Relaxed structures: Be3Ca on amorphous SiO2

The learned potential PET-MAD made the oxide and the electrode by melting and quenching. DFT then relaxed the atoms toward forces of 0.1 eV/Å.

A periodic stack of oxide and electrode (Be53Ca18O68Si34), relaxed in r2SCAN:
173
Lattice="10.5 0 0 0 10.5 0 0 0 25.4618" pbc="T T T"
O 2.005 5.997 0.032
O 8.976 9.38 0.242
O 8.586 3.49 0.282
O 6.709 7.904 0.389
Si 5.301 8.74 0.509
Si 2.985 2.637 0.57
O 6.625 1.815 0.99
O 1.814 8.516 1.043
Si 8.068 8.396 1.138
O 1.96 1.733 1.449
Si 7.986 2.558 1.502
O 3.77 3.641 1.564
O 9.033 7.169 1.637
O 9.037 1.387 2.025
O 5.02 9.049 2.088
Si 1.631 9.018 2.573
O 7.571 9.023 2.557
O 0.079 9.613 2.679
O 7.626 3.488 2.808
Si 2.034 1.355 3.016
O 2.528 10.303 3.045
Si 9.817 0.5 3.153
Si 3.787 3.741 3.169
Si 9.164 6.711 3.162
O 10.184 5.42 3.319
Si 6.102 9.248 3.289
O 2.071 7.705 3.447
O 3.248 5.232 3.464
O 0.566 1.408 3.747
O 2.872 2.515 3.778
O 5.225 3.466 3.791
O 6.263 0.258 3.862
O 7.77 6.435 3.923
Si 6.77 3.463 4.215
Si 2.712 6.495 4.309
O 8.887 0.192 4.451
O 9.967 7.478 4.473
O 5.772 8.31 4.54
Si 0.015 5.927 4.862
Si 7.362 0.615 5.017
O 7.286 2.22 5.095
O 6.855 4.64 5.339
O 1.544 5.811 5.275
O 3.812 6.895 5.388
Si 7.826 5.907 5.495
O 9.392 5.284 5.84
Si 4.612 8.421 5.828
O 7.272 10.388 6.421
Ca 1.022 1.366 6.615
Ca 9.049 8.919 6.591
O 7.694 6.934 6.7
Ca 3.497 5.47 7.299
Ca 3.198 9.208 8.225
Ca 6.748 0.818 8.523
Ca 9.215 5.529 8.467
Ca 6.312 7.604 8.472
Be 2.521 2.519 8.675
Be 0.489 8.988 8.931
Be 9.976 0.612 9.061
Be 0.442 2.805 9.159
Be 1.339 6.897 9.219
Be 1.977 4.534 9.374
Be 1.621 0.786 9.563
Be 4.118 3.432 9.636
Be 8.932 9.235 9.669
Be 6.768 3.83 9.831
Be 5.051 5.387 9.829
Be 3.849 1.183 9.914
Be 8.871 2.668 9.994
Be 3.252 6.634 10.151
Be 5.014 9.613 10.379
Be 5.503 2.325 10.56
Be 10.3 7.856 10.712
Be 2.016 2.775 10.797
Be 6.856 5.722 10.8
Be 1.889 8.36 10.784
Be 0.245 9.984 10.791
Be 8.77 0.573 10.851
Be 0.096 1.602 10.879
Be 8.171 7.478 10.896
Be 7.133 9.52 10.904
Be 3.303 4.67 11.245
Be 7.272 2.035 11.271
Be 6.064 7.622 11.274
Ca 10.445 4.91 11.449
Be 5.471 4.149 11.531
Be 5.693 0.67 11.558
Be 4.02 8.098 11.573
Be 4.726 6.081 11.838
Be 9.044 9.23 11.803
Be 3.932 2.647 11.861
Be 7.638 4.048 11.892
Be 8.984 2.238 12.448
Be 7.866 6.133 12.528
Be 5.579 9.354 12.454
Ca 2.749 0.175 12.61
Be 0.775 2.377 12.635
Be 7.626 0.185 12.689
Be 10.167 0.439 12.749
Be 2.354 3.636 12.79
Be 0.437 8.863 12.764
Be 9.393 7.424 12.945
Be 7.442 8.35 12.851
Be 4.218 4.433 13.259
Be 6.162 5.271 13.299
Be 5.487 7.412 13.367
Ca 2.416 6.758 13.527
Ca 5.996 2.28 13.919
Be 9.059 9.398 13.93
Be 0.018 1.82 14.402
Be 7.555 6.893 14.446
Be 8.684 0.922 14.466
Ca 8.964 4.261 14.605
Be 0.451 10.233 14.677
Ca 6.441 9.522 15.322
Ca 2.551 2.814 15.425
Ca 10.105 7.562 15.829
Ca 5.276 5.851 16.064
Ca 2.946 9.521 16.708
Ca 9.573 0.696 17.117
O 2.919 0.329 18.393
Si 4.856 8.833 19.17
O 8.024 0.729 19.263
O 3.288 2.775 19.316
O 5.016 4.884 19.312
O 10.111 9.682 19.366
O 5.788 7.452 19.645
O 5.769 10.256 19.572
Si 2.925 1.215 19.688
O 5.896 2.481 19.656
Si 6.564 1.076 20.028
Si 4.612 3.437 19.975
Si 8.734 10.105 20.228
O 1.415 1.073 20.345
Si 5.43 6.08 20.376
O 3.881 8.884 20.577
Si 0.518 10.297 20.654
O 7.762 8.971 20.83
O 3.912 0.915 20.992
O 6.638 5.428 21.328
O 9.646 0.304 21.402
O 4.122 6.218 21.365
O 1.137 9.099 21.536
O 7.185 1.283 21.565
O 4.265 3.657 21.558
Si 4.152 9.973 21.736
Si 7.004 8.809 22.297
Si 3.941 5 22.428
O 5.663 9.75 22.358
O 6.452 7.402 22.818
Si 6.586 5.8 22.938
Si 7.634 1.794 23.049
O 8.488 3.174 23.047
O 3.057 9.987 22.975
O 2.456 5.032 23.075
Si 1.596 9.275 23.091
O 8.279 9.02 23.269
O 5.174 5.178 23.511
O 6.234 1.903 23.865
O 7.836 5.418 23.917
O 1.86 7.911 23.898
O 0.327 9.965 23.871
O 8.588 0.897 24.017
O 10.433 4.72 24.207
Si 9.225 9.935 24.188
Si 8.872 4.192 24.27
Si 1.561 4.827 24.427
O 2.05 3.401 24.993
Si 5.664 1.284 25.242
O 5.598 10.16 25.247
O 4.123 1.75 25.339
Si 2.461 7.559 25.359
O 4.07 7.859 25.392

A periodic stack of oxide and electrode (Be53Ca18O68Si34), relaxed in r2SCAN:
173
Lattice="10.5 0 0 0 10.5 0 0 0 26.3487" pbc="T T T"
O 3.58 10.341 0.305
O 1.198 5.43 0.445
O 2.593 3.154 0.732
O 5.139 8.266 0.915
Si 6.556 7.517 1.108
O 7.73 8.629 1.314
O 9.905 7.209 1.457
Si 4.116 9.371 1.466
Si 0.392 5.957 1.774
O 2.798 8.617 2.032
Si 9.12 8.485 2.122
O 9.976 9.87 2.107
O 1.635 0.973 2.187
Si 2.498 2.382 2.18
O 6.477 6.416 2.289
O 10.092 4.658 2.356
O 4.935 10.196 2.593
O 3.948 2.088 2.818
O 3.951 6.384 2.844
Si 0.229 0.55 2.931
O 1.38 6.55 2.922
O 9.959 1.996 3.031
Si 2.745 7.395 3.096
O 1.71 3.369 3.2
Si 0.095 3.471 3.356
Si 5.418 6.142 3.538
O 8.659 8.2 3.638
Si 4.648 0.881 3.659
O 5.397 4.797 4.344
O 5.99 1.38 4.393
O 0.411 10.458 4.456
O 5.629 7.399 4.575
O 2.843 8.098 4.557
O 3.554 0.256 4.715
O 7.809 3.336 4.844
O 10.327 3.917 4.882
O 8.692 5.96 4.991
Si 8.717 7.57 5.101
Si 6.884 2.16 5.534
Si 8.871 4.4 5.464
Si 3.296 9.345 5.486
O 10.095 8.201 5.756
Si 0.341 9.665 5.871
O 7.502 8.014 6.127
Ca 4.416 4.42 6.224
Si 5.782 7.636 6.197
O 7.884 1.093 6.285
O 4.696 9.054 6.309
O 1.922 9.536 6.418
O 5.93 2.852 6.633
O 8.917 4.343 7.055
O 10.129 10.389 7.138
Si 8.602 0.594 7.762
Be 5.224 6.673 8.102
Ca 7.157 3.763 8.269
Ca 0.246 4.01 8.29
Ca 8.422 7.646 8.342
Ca 5.247 9.596 8.596
Be 2.786 6.48 8.691
Ca 1.369 9.372 8.96
Be 4.531 5.174 9.389
Be 0.667 6.496 9.402
Be 6.213 6.573 10.027
Be 4.166 7.244 10.097
Be 2.599 5.009 10.28
Be 9.255 5.7 10.28
Ca 3.824 2.334 10.673
Be 2.103 6.918 10.985
Be 10.224 7.381 11.249
Be 0.746 5.322 11.282
Ca 6.903 4.123 11.494
Be 4.428 5.691 11.523
Ca 7.756 9.738 11.649
Ca 10.497 2.155 11.767
Be 7.913 6.744 11.766
Be 5.715 7.373 11.99
Be 9.462 5.361 12.331
Ca 3.219 9.201 12.364
Be 0.126 9.147 12.492
Be 5.377 0.824 13.042
Be 0.829 6.902 13.021
Be 7.099 2.044 13.2
Be 3.231 1.486 13.467
Be 5.027 2.948 13.54
Ca 2.577 4.621 13.521
Be 5.551 5.318 13.565
Be 9.328 7.563 13.603
Be 1.118 0.219 13.716
Be 8.878 3.556 13.651
Be 6.992 7.286 13.693
Be 5.785 9.124 13.815
Be 8.037 5.498 13.854
Be 4.73 7.212 13.912
Be 10.202 5.145 14.207
Be 9.506 10.269 14.219
Be 7.139 0.287 14.302
Be 6.864 3.777 14.433
Be 0.899 8.64 14.384
Be 10.39 1.89 14.848
Be 7.78 8.949 14.83
Be 4.319 0.28 14.857
Be 8.245 2.032 14.897
Be 2.584 7.397 15.051
Be 0.443 6.718 15.235
Be 2.141 1.259 15.347
Be 6.037 1.889 15.295
Be 3.869 2.426 15.349
Be 2.48 9.684 15.322
Be 6.485 5.75 15.417
Be 8.293 7.019 15.518
Be 5.127 4.075 15.613
Be 4.341 6.153 15.596
Be 4.254 8.609 15.614
Be 9.722 8.607 15.644
Be 6.201 7.792 15.653
Be 0.539 10.405 15.751
Be 6.008 9.883 15.872
Ca 8.793 4.304 16.651
Ca 1.81 4.245 16.806
Ca 8.551 0.232 17.128
Ca 3.883 0.466 17.635
Ca 1.28 8.121 17.619
Ca 5.244 6.761 18.148
O 0.011 4.219 18.23
Si 0.423 1.154 19.246
O 2.196 1.538 19.425
O 8.266 3.989 19.593
Si 9.961 3.876 19.686
O 5.709 5.288 20.029
O 4.534 0.485 20.053
O 10.383 2.418 20.233
O 0.374 10.275 20.242
O 10.401 7.624 20.395
Si 3.395 1.69 20.484
O 4.112 3.147 20.483
Si 7.27 4.837 20.557
O 10.401 4.982 20.835
O 8.102 6.173 20.948
Si 4.994 4.284 21.232
Si 9.719 6.379 21.244
Si 0.041 9.072 21.216
Si 4.451 10.375 21.609
O 6.534 3.903 21.714
O 3.807 8.905 21.816
O 3.318 1.047 21.996
O 9.087 9.155 21.981
O 1.212 8.922 22.329
O 4.09 4.864 22.423
O 5.848 10.476 22.415
O 9.824 6.835 22.818
Si 2.646 8.499 22.916
O 2.662 6.91 23.22
Si 8.902 8.131 23.259
O 7.449 7.46 23.472
O 10.156 1.163 23.616
Si 3.668 5.746 23.744
Si 6.048 10.486 24.047
O 5.031 6.483 24.208
O 2.984 9.304 24.273
O 7.534 0.562 24.404
O 9.297 9.118 24.504
Si 9.135 0.258 24.591
O 4.75 0.813 24.588
Si 6.277 7.435 24.596
O 5.858 9.003 24.665
Si 0.543 1.681 24.939
O 2.946 4.822 24.891
O 2.056 1.117 24.953
Si 3.335 0.154 25.104
O 0.746 3.275 25.228
O 9.928 0.89 25.914
Si 1.891 4.182 25.999
O 6.848 6.867 25.992

A periodic stack of oxide and electrode (Be53Ca18O68Si34), relaxed in r2SCAN:
173
Lattice="10.5 0 0 0 10.5 0 0 0 25.6069" pbc="T T T"
O 2.289 9.312 0.067
O 3.467 2.296 0.229
O 2.787 6.759 0.341
Si 2.255 5.266 0.579
O 10.426 1.964 0.774
Si 0.833 9.44 0.75
O 0.673 5.393 0.97
Si 10.079 6.601 0.961
O 0.348 7.989 1.198
O 5.758 8.397 1.581
O 3.106 4.428 1.698
Si 3.295 2.799 1.776
O 0.892 10.39 2.047
Si 0.564 1.467 2.2
O 8.999 6.518 2.159
O 1.935 2.261 2.464
O 4.55 2.206 2.6
O 6.363 0.177 2.826
Si 6.18 9.05 3.007
O 10.011 1.665 3.405
O 7.6 8.348 3.523
Si 5.585 1.419 3.569
Si 8.73 7.132 3.638
O 4.868 8.847 4.012
O 6.549 2.577 4.181
O 10.221 7.318 4.371
O 8.029 5.969 4.521
O 2.502 0.066 4.722
O 9.748 3.878 4.758
O 4.929 0.703 4.865
Si 9.883 2.26 4.904
Si 3.98 9.877 4.974
Si 8.812 4.967 5.515
O 1.832 5.658 5.583
O 8.502 1.778 5.678
O 0.717 1.853 5.716
Si 7.093 2.66 5.703
Si 0.591 6.727 5.68
Si 1.984 0.898 6.063
O 7.632 4.123 6.247
O 9.836 5.865 6.445
O 3.705 9.128 6.4
O 1.201 7.923 6.536
O 3.916 4.027 6.555
O 3.225 1.64 6.764
O 5.968 2.294 6.819
Si 2.826 5.228 6.892
O 1.429 10.312 7.141
Si 4.345 2.679 7.449
O 3.755 6.447 7.413
Si 2.236 8.839 7.498
Ca 5.29 8.086 7.682
O 1.862 4.693 8.096
Ca 7.354 2.593 8.775
Ca 10.259 5.508 8.796
Ca 10.487 0.079 8.972
Be 8.712 8.36 9.182
Be 7.157 9.724 9.55
Ca 4.196 5.635 9.558
Ca 1.895 3.112 9.796
Be 2.604 8.738 9.764
Be 3.748 0.207 9.886
Be 4.675 2.396 9.88
Be 6.822 7.632 9.895
Be 0.194 7.936 9.927
Be 7.272 5.577 9.996
Be 5.79 0.518 10.488
Be 5.185 8.9 10.591
Be 1.706 6.631 10.876
Be 8.542 7.114 10.889
Be 1.964 0.375 11.016
Be 6.332 3.949 10.968
Be 9.584 9.018 11.403
Be 1.356 8.665 11.552
Be 7.373 9.087 11.622
Be 3.981 1.258 11.675
Ca 8.509 1.402 11.689
Be 5.84 2.142 11.762
Be 10.374 7.074 11.806
Be 3.488 9.688 11.762
Be 4.29 3.581 11.881
Be 3.304 7.572 11.855
Be 2.856 5.346 12.214
Ca 5.965 6.45 12.363
Ca 9.098 4.673 12.458
Be 0.426 10.449 12.495
Be 5.667 0.011 12.701
Be 1.519 6.907 13.031
Be 8.713 7.655 12.972
Ca 1.894 2.505 13.32
Be 6.153 3.687 13.286
Be 4.501 8.686 13.33
Be 9.013 9.78 13.282
Be 0.153 8.46 13.459
Be 2.277 8.964 13.482
Be 4.737 2.029 13.573
Be 3.714 0.092 13.913
Be 4.019 4.506 13.866
Be 7.104 8.973 13.893
Be 3.472 6.756 14.04
Be 10.218 6.564 14.276
Be 1.717 5.311 14.459
Be 7.768 6.637 14.69
Be 5.784 5.355 14.92
Be 9.032 8.393 14.907
Be 7.621 4.421 14.968
Be 5.424 9.671 15.028
Be 1.63 7.502 15.078
Be 5.341 3.309 15.245
Be 5.383 7.532 15.19
Ca 7.597 1.232 15.273
Be 3.458 8.764 15.262
Be 4.505 1.201 15.576
Ca 0.76 10.263 15.689
Be 7.206 8.355 15.929
Ca 10.228 3.426 16.13
Be 6.661 6.332 16.528
Ca 3.652 5.381 16.708
Be 6.533 4.249 16.843
O 9.863 1.189 16.906
Ca 9.42 6.816 17.208
Si 5.171 2.501 17.308
Ca 5.929 10.009 17.937
Si 9.39 0.872 18.413
O 7.837 0.658 18.686
O 10.336 10.184 19.135
O 9.69 2.359 19.212
Ca 7.114 2.74 19.487
O 10.389 7.462 19.558
Ca 3.784 1.816 19.699
O 4.627 10.251 19.771
O 0.388 4.743 19.85
Si 10.246 9.002 20.245
Si 10.204 3.332 20.364
Si 0.385 6.226 20.553
O 8.794 9.06 20.932
O 5.581 2.431 21.132
O 8.852 3.8 21.238
O 1.835 6.622 21.152
O 0.963 9.048 21.348
Si 4.725 9.714 21.266
O 0.649 2.522 21.421
O 3.617 8.554 21.527
O 6.199 9.081 21.597
O 9.809 6.164 21.768
Si 2.152 8.045 21.908
Si 7.723 9.083 22.138
O 4.358 0.465 22.285
Si 9.19 4.847 22.488
Si 5.137 1.902 22.569
O 7.967 10.416 23.009
Si 0.463 2.633 23.051
O 8.008 7.834 23.105
O 4.178 3.008 23.294
O 10.389 4.135 23.322
O 7.952 5.276 23.422
O 2.128 7.818 23.52
O 9.905 1.627 23.698
O 6.195 1.609 23.762
O 1.825 2.226 23.763
Si 7.981 6.705 24.238
Si 7.158 0.459 24.308
Si 3.056 3.013 24.437
O 2.513 4.497 24.778
O 4.481 8.233 24.75
Si 2.909 8.012 24.936
O 6.498 9.695 25.039
O 9.322 6.647 25.14
Si 9.716 1.089 25.21
O 6.718 6.996 25.195
O 10.285 10.073 25.294
O 8.126 1.109 25.425
Si 5.861 8.327 25.574

A periodic stack of oxide and electrode (Be53Ca18O68Si34), relaxed in r2SCAN:
173
Lattice="10.5 0 0 0 10.5 0 0 0 25.2963" pbc="T T T"
Si 1.341 2.255 0.05
O 3.471 8.7 0.227
Si 7.328 3.958 0.44
O 6.021 4.919 0.429
O 8.111 8.915 0.731
O 0.01 2.803 0.814
O 8.665 4.745 0.916
Si 4.551 5.365 0.929
O 2.534 2.091 1.117
O 7.101 2.759 1.508
Si 10.035 4.171 1.544
O 0.7 5.304 1.453
O 4.558 6.796 1.71
Si 3.54 8.07 1.749
O 3.939 4.223 1.884
O 2.066 7.517 2.139
Si 8.919 8.754 2.116
Si 3.528 2.702 2.238
O 9.914 7.479 2.179
O 4.848 1.769 2.283
Si 0.766 6.617 2.42
O 9.8 10.084 2.377
Si 6.3 2.246 2.822
O 4.015 9.216 2.797
O 9.788 3.944 3.144
O 7.83 8.726 3.307
O 0.619 1.482 3.508
O 7.149 1.078 3.566
O 2.852 2.749 3.708
Si 10.353 0.094 3.794
O 0.794 5.961 3.929
O 7.347 6.192 3.866
O 6.047 3.4 3.951
Si 7.098 7.758 4.343
Si 10.487 4.638 4.428
Si 4.459 9.413 4.368
O 0.834 9.503 4.464
Si 1.629 2.171 4.574
O 5.608 8.287 4.616
O 9.236 0.348 4.941
O 4.85 0.367 4.948
Si 7.807 1.043 5.067
O 0.854 3.491 5.234
O 3.195 8.992 5.308
Si 7.903 5.852 5.402
O 7.932 2.607 5.55
Si 6.48 3.397 5.525
O 9.362 5.12 5.514
O 2.01 1.009 5.637
Si 1.826 9.85 5.721
O 7.849 7.447 5.798
O 6.768 4.894 6.035
O 6.972 0.352 6.281
O 5.42 2.565 6.446
Si 5.297 0.738 6.623
O 1.494 9.26 7.138
Ca 3.596 8.303 7.623
Ca 9.967 3.71 7.726
Be 5.349 2.696 8.248
Be 7.003 5.994 8.57
Be 4.719 0.527 8.675
Ca 7.712 0.262 8.76
Be 5.234 4.859 9.149
Ca 0.561 9.058 9.147
Be 7.327 3.946 9.282
Be 0.961 5.829 9.506
Be 3.283 6.118 9.542
Be 2.688 1.651 9.58
Be 8.845 5.775 9.615
Be 5.355 6.957 9.561
Be 5.471 9.169 9.641
Be 0.263 1.516 9.717
Be 3.412 3.907 9.818
Be 7.476 7.663 9.888
Be 1.371 3.313 10.011
Be 8.829 2.619 10.258
Be 3.581 10.237 10.266
Be 3.819 8.068 10.519
Be 6.721 5.679 10.562
Be 10.264 4.534 10.745
Be 1.925 7.272 10.836
Ca 5.788 2.295 11.08
Be 2.048 5.076 11.13
Be 10.371 6.735 11.245
Be 9.507 0.625 11.318
Be 4.444 5.536 11.302
Be 1.239 0.464 11.427
Be 8.086 4.262 11.407
Be 8.744 8.794 11.417
Be 10.475 2.553 11.558
Be 8.278 6.495 11.716
Be 2.577 9.197 11.792
Be 0.578 8.599 12.167
Ca 6.013 8.088 12.346
Be 7.738 0.103 12.512
Be 8.478 2.292 12.559
Ca 2.632 2.743 12.627
Be 6.572 5.374 12.562
Be 9.421 7.61 13.131
Be 9.659 9.812 13.168
Be 0.121 1.335 13.255
Be 4.861 4.642 13.374
Be 6.85 3.615 13.515
Be 1.449 10.085 13.466
Be 6.78 1.442 13.832
Ca 9.842 4.84 13.781
Ca 2.553 6.794 13.808
Ca 4.302 10.46 14.198
Be 8.777 0.946 14.282
Be 5.114 2.775 14.531
Be 0.253 8.497 14.516
Be 8.164 2.797 14.808
Be 3.481 4.091 14.92
Be 10.475 0.036 15.047
Be 1.667 1.248 15.008
Be 10.249 2.269 15.171
Ca 7.815 9.106 15.288
Be 1.591 3.358 15.45
Be 1.817 9.649 15.57
Ca 6.405 5.463 15.654
Be 3.499 2.315 16.141
Ca 6.499 2.083 16.897
Ca 0.636 1.318 17.68
O 6.009 4.61 17.698
Ca 4.139 9.314 17.735
Ca 3.356 4.754 17.784
Ca 0.575 8.347 17.77
Si 3.742 1.852 18.496
O 2.135 2.209 19.225
O 7.387 3.003 19.234
Si 6.062 4.033 19.187
O 0.26 10.182 19.221
O 4.651 3.196 19.326
O 10.114 2.994 19.523
O 1.741 4.773 19.598
Si 1.207 3.318 19.971
O 8.666 0.923 20.211
Si 8.655 2.531 20.164
O 6.195 5.131 20.39
O 8.475 6.48 20.399
Si 9.812 7.465 20.422
Si 9.872 10.354 20.54
Ca 2.238 6.635 20.663
O 9.215 8.932 20.984
Si 7.154 6.135 21.239
O 1.177 3.012 21.577
O 8.39 3.086 21.656
O 6.351 7.498 21.66
O 0.12 0.446 21.912
O 0.179 6.992 21.887
O 2.13 5.137 22.611
O 7.625 5.409 22.617
Si 1.061 3.91 22.881
Si 8.435 4.05 22.945
Si 6.074 8.413 22.953
O 4.692 9.352 22.959
O 10.026 4.324 23.217
O 3.12 7.356 23.172
Si 0.194 7.571 23.409
O 0.948 9.012 23.448
Si 0.3 0 23.455
O 7.254 9.346 23.463
Si 2.47 6.062 23.908
O 9.218 7.738 24.017
Si 4.08 8.32 24.078
O 1.727 3.36 24.236
O 7.692 3.409 24.244
O 5.511 7.506 24.223
O 9.392 10.408 24.251
O 1.178 0.928 24.444
O 1.028 6.588 24.413
Si 8.477 9.108 24.467
O 3.494 5.503 24.988

A periodic stack of oxide and electrode (Be53Ca18O68Si34), relaxed in r2SCAN:
173
Lattice="10.5 0 0 0 10.5 0 0 0 25.5008" pbc="T T T"
Si 0.969 5.842 0.321
O 1.451 1.556 0.486
Si 0.527 2.912 0.576
O 7.426 9.792 0.644
O 4.838 8.088 0.786
O 1.155 4.349 0.929
O 1.08 9.465 0.919
Si 5.798 5.026 1.409
O 0.574 6.905 1.482
O 7.028 6.151 1.593
O 9.82 2.733 1.676
O 4.355 5.709 1.661
Si 1.267 8.273 2.014
Si 4.269 7.295 2.082
Si 7.74 9.925 2.221
O 2.786 7.869 2.338
O 9.287 10.413 2.357
O 6.768 0.598 2.795
O 6.314 4.237 2.778
Si 7.441 5.442 3.02
Si 9.65 3.406 3.137
O 8.931 4.84 3.083
O 7.575 8.581 3.146
O 5.108 7.461 3.44
O 0.594 8.847 3.388
O 0.891 1.056 3.543
Si 10.372 10.285 3.541
O 0.64 3.635 3.761
O 4.367 0.98 3.99
Si 5.905 0.527 4.157
O 8.823 2.456 4.2
O 7.217 6.359 4.338
Si 6.436 8.007 4.253
Si 1.213 2.333 4.531
O 5.828 9.509 4.645
O 2.701 2.524 5.046
O 9.503 10.452 4.954
Si 3.439 1.069 5.329
O 6.598 1.395 5.369
Si 9.236 1.526 5.479
O 2.35 10.48 5.704
O 0.245 2.145 5.849
O 6.623 7.835 6.037
O 4.38 1.157 6.674
Ca 7.164 5.812 6.742
Si 6.031 1.345 6.982
O 8.681 1.351 6.956
Ca 8.596 9.497 6.997
Si 5.665 8.563 7.321
O 6.425 10.159 7.362
Ca 2.871 9.829 7.718
Ca 10.472 2.116 8.184
Be 6.849 7.402 9.04
Be 4.799 7.83 9.197
Be 8.853 7.897 9.618
Ca 6.556 10.129 9.661
Ca 6.431 3.049 9.769
Be 9.868 10.101 9.877
Ca 2.651 5.465 9.969
Be 3.694 1.275 10.074
Be 8.029 5.787 10.088
Be 5.678 6.004 10.126
Be 10.217 6.209 10.101
Be 10.485 4.081 10.265
Be 3.861 9.754 10.444
Be 1.669 0.264 10.555
Be 1.962 2.54 10.779
Be 0.154 8.261 10.831
Be 10.478 1.598 10.869
Be 6.997 7.556 11.164
Be 8.564 0.827 11.323
Be 4.835 7.776 11.286
Be 8.924 2.991 11.38
Be 4.003 3.176 11.389
Be 8.633 9.123 11.39
Be 8.97 7.011 11.591
Be 9.454 4.969 11.904
Be 10.451 10.232 11.96
Be 3.317 1.182 12.12
Be 0.391 3.312 12.196
Be 0.454 6.491 12.178
Be 1.269 1.311 12.603
Ca 2.441 8.906 12.729
Ca 5.858 0.011 12.842
Be 7.614 2.206 12.768
Ca 6.608 5.077 12.807
Be 2.418 3.063 12.855
Be 9.706 1.534 12.959
Be 10.035 8.334 12.952
Be 7.836 8.107 13.178
Be 8.757 10.138 13.259
Ca 3.226 5.679 13.429
Be 4.488 2.89 13.569
Be 9.127 3.51 13.578
Be 9.226 6.34 13.592
Be 5.399 7.758 13.585
Be 0.383 4.858 13.83
Be 2.815 1.496 14.245
Be 0.675 2.701 14.175
Be 0.675 7.034 14.286
Be 8.143 1.184 14.582
Be 6.589 2.604 14.662
Be 7.15 7.36 15.027
Be 9.313 7.922 15.04
Be 7.76 9.503 15.033
Be 4.072 10.357 14.966
Be 5.199 4.205 15.244
Be 3.723 8.182 15.159
Ca 0.424 10.389 15.192
Be 4.675 1.93 15.49
Be 5.136 6.486 15.519
Be 5.68 8.902 15.533
Be 6.324 0.564 15.693
Ca 8.754 4.917 16.123
Ca 2.434 3.594 16.203
Ca 1.641 7.235 16.871
Ca 3.88 10.447 17.65
Ca 6.217 3.113 17.759
Ca 8.193 8.727 17.933
Si 0.372 4.166 18.214
O 7.765 4.636 18.159
O 1.569 2.914 18.525
O 1.277 5.679 18.545
O 2.327 0.4 19.521
O 9.869 3.936 19.507
O 2.188 7.998 19.619
Si 8.298 4.378 19.652
O 8.868 7.8 19.764
Si 1.53 1.932 19.857
Si 9.72 10.498 19.851
Si 1.689 6.41 19.972
O 0.054 1.449 20.202
O 7.154 3.309 20.25
Si 1.883 9.481 20.393
O 2.911 5.461 20.488
O 0.331 9.525 20.715
O 8.324 5.504 20.784
O 8.379 0.045 20.86
O 0.394 6.42 20.896
Si 9.28 6.824 20.939
O 2.235 2.85 21.028
O 4.695 3.537 21.181
Si 3.188 4.132 21.413
Si 6.214 3.081 21.592
O 2.801 9.61 21.711
O 6.433 1.503 21.941
Si 7.862 0.723 22.211
O 9.083 7.156 22.519
O 8.983 1.814 22.688
O 6.562 3.954 22.891
O 2.935 4.771 22.904
O 2.237 7.489 23.029
Si 2.584 9.088 23.235
O 7.73 10.236 23.485
Si 3.004 6.195 23.706
O 4.543 6.622 23.954
O 1.511 10.063 23.973
Si 9.072 6.664 24.052
O 3.955 9.183 24.078
O 6.435 8.251 24.232
Si 9.242 2.018 24.263
Si 7.125 4.132 24.395
O 7.982 5.499 24.366
O 10.429 3.068 24.571
O 10.449 6 24.589
Si 4.935 8.031 24.677
Si 7.686 9.149 24.688
O 7.902 2.76 24.835
O 8.894 8.079 24.846
O 9.8 0.616 24.965
O 2.422 6.134 25.203
Si 0.844 0.156 25.345
O 5.92 4.283 25.49
